Relaxed structures: Fd-3m NdMg2(111) on Fd-3m LaMg2(111)

1 cell of NdMg2(111) on 1 of LaMg2(111), with [1-10] along [10-1]; the film is strained by +1.2% and +1.2% in the plane and −1.1% along its normal. The learned potential PET-MAD placed the film on the substrate, for up to three pairs of terminations. DFT then relaxed up to 6 Å on each side of the interface, with the rest of the substrate held and the rest of the film rigid, and the same atoms of each slab alone.

The interface (6 La, 24 Mg and 6 Nd atoms), relaxed in r2SCAN+rVV10:
36
Lattice="6.1934 0 0 -3.0967 5.3637 0 0 0 40.96" pbc="T T F"
La 3.088 5.355 6.58
Mg -0.007 3.571 6.904
La 3.099 1.789 7.675
Mg 0.001 1.787 9.517
Mg -1.55 4.466 9.522
Mg 1.547 4.468 9.517
La 3.097 1.788 11.401
Mg 0 0 12.033
La 0 3.576 12.665
Mg 1.548 0.894 14.562
Mg 4.645 0.894 14.562
Mg 3.097 3.576 14.562
La -0.005 3.578 16.353
Mg 3.095 1.787 17.091
La 6.188 0.001 17.737
Mg -1.526 2.705 19.585
Mg 1.508 2.702 19.583
Mg -0.012 5.327 19.585
Nd 6.186 0 21.404
Mg 3.088 1.788 22.036
Nd -0.02 3.582 22.728
Mg 1.54 0.892 24.521
Mg 4.64 0.891 24.528
Mg 3.089 3.576 24.522
Nd 0.004 3.568 26.394
Mg 3.092 5.362 27
Nd 3.093 1.783 27.64
Mg -0.004 1.784 29.473
Mg -1.554 4.465 29.466
Mg 1.547 4.462 29.47
Nd 3.087 1.786 31.406
Mg -0.01 3.567 31.948
Nd 3.078 5.354 32.615
Mg 1.523 2.673 34.401
Mg 4.633 2.677 34.399
Mg -0.016 5.344 34.396

The strained slab of Fd-3m NdMg2(111) alone (12 Mg and 6 Nd atoms), relaxed in r2SCAN+rVV10:
18
Lattice="6.1934 0 0 -3.0967 5.3637 0 0 0 25.92" pbc="T T F"
Nd -3.052 5.327 6.599
Mg 3.098 1.776 6.885
Nd -0.061 3.601 7.671
Mg 1.54 0.9 9.476
Mg 4.631 0.892 9.479
Mg 3.078 3.564 9.476
Nd 0.008 3.56 11.356
Mg 3.09 5.358 11.978
Nd 3.091 1.778 12.618
Mg -1.556 4.461 14.444
Mg 1.545 4.458 14.448
Mg -0.006 1.78 14.451
Nd 3.085 1.782 16.384
Mg -0.012 3.563 16.926
Nd 3.075 5.349 17.593
Mg 1.521 2.669 19.379
Mg 4.631 2.672 19.377
Mg -0.018 5.34 19.374

The interface (6 La, 24 Mg and 6 Nd atoms), relaxed in r2SCAN+rVV10:
36
Lattice="6.1934 0 0 -3.0967 5.3637 0 0 0 40.96" pbc="T T F"
Mg 1.529 2.679 6.601
Mg 4.638 2.681 6.603
Mg -0.012 5.352 6.605
La 3.082 5.359 8.393
Mg -0.005 3.571 9.05
La 3.091 1.791 9.602
Mg 0 1.788 11.525
Mg -1.548 4.47 11.525
Mg 1.548 4.47 11.525
La 3.097 1.788 13.421
Mg 0 0 14.053
La 0 3.58 14.664
Mg 1.544 0.903 16.565
Mg 4.648 0.9 16.56
Mg 3.094 3.586 16.565
La -0.007 3.591 18.384
Mg 3.098 1.799 19.093
La 0.008 0.009 19.741
Mg -1.509 2.713 21.595
Mg 1.525 2.712 21.598
Mg 0.006 5.338 21.596
Nd 0.009 0.013 23.417
Mg 3.113 1.798 24.039
Nd 0.018 3.584 24.744
Mg 1.571 0.899 26.531
Mg 4.662 0.902 26.527
Mg 3.116 3.585 26.534
Nd 0.02 3.583 28.36
Mg 0.019 0.011 29
Nd 3.116 1.796 29.64
Mg 0.024 1.796 31.509
Mg -1.528 4.475 31.502
Mg 1.567 4.474 31.507
Nd 3.117 1.794 33.339
Mg 0.012 3.58 34.108
Nd 0.012 0 34.43

The strained slab of Fd-3m NdMg2(111) alone (12 Mg and 6 Nd atoms), relaxed in r2SCAN+rVV10:
18
Lattice="6.1934 0 0 -3.0967 5.3637 0 0 0 25.92" pbc="T T F"
Mg 3.105 0.024 6.553
Mg -1.545 2.698 6.553
Mg 1.572 2.69 6.551
Nd -0.003 0.026 8.429
Mg 3.118 1.802 8.998
Nd 0.052 3.572 9.466
Mg 1.577 0.904 11.477
Mg 4.669 0.907 11.473
Mg 3.122 3.589 11.48
Nd 0.027 3.587 13.306
Mg 0.025 0.015 13.946
Nd 3.123 1.8 14.586
Mg -1.521 4.48 16.448
Mg 0.03 1.801 16.454
Mg 1.573 4.478 16.453
Nd 3.123 1.798 18.285
Mg 0.019 3.584 19.054
Nd 0.018 0.004 19.376

The interface (6 La, 24 Mg and 6 Nd atoms), relaxed in r2SCAN+rVV10:
36
Lattice="6.1934 0 0 -3.0967 5.3637 0 0 0 40.96" pbc="T T F"
Mg 1.529 2.679 6.77
Mg 4.638 2.681 6.772
Mg -0.012 5.352 6.774
La 3.082 5.359 8.562
Mg -0.005 3.571 9.218
La 3.091 1.791 9.77
Mg 0 1.788 11.693
Mg -1.548 4.47 11.693
Mg 1.548 4.47 11.693
La 3.097 1.788 13.59
Mg 0 0 14.222
La -0.008 3.575 14.803
Mg 1.546 0.915 16.741
Mg 4.635 0.911 16.738
Mg 3.09 3.555 16.714
La -0.004 3.632 18.588
Mg 3.097 1.825 19.412
La 3.087 5.125 19.693
Nd 0.007 2.187 21.572
Mg 3.087 0.117 21.805
Nd 3.088 3.681 22.619
Mg 1.553 1.025 24.422
Mg 4.641 1.022 24.415
Mg 0.001 3.745 24.471
Nd 3.094 3.732 26.307
Mg -0.003 1.925 26.911
Nd 3.097 0.136 27.551
Mg 0.004 0.137 29.381
Mg -1.549 2.818 29.384
Mg 1.547 2.816 29.377
Nd 3.091 0.132 31.317
Mg 3.097 3.704 31.859
Nd -0.003 1.908 32.526
Mg 3.093 1.917 34.31
Mg -1.556 4.585 34.312
Mg 1.555 4.587 34.307
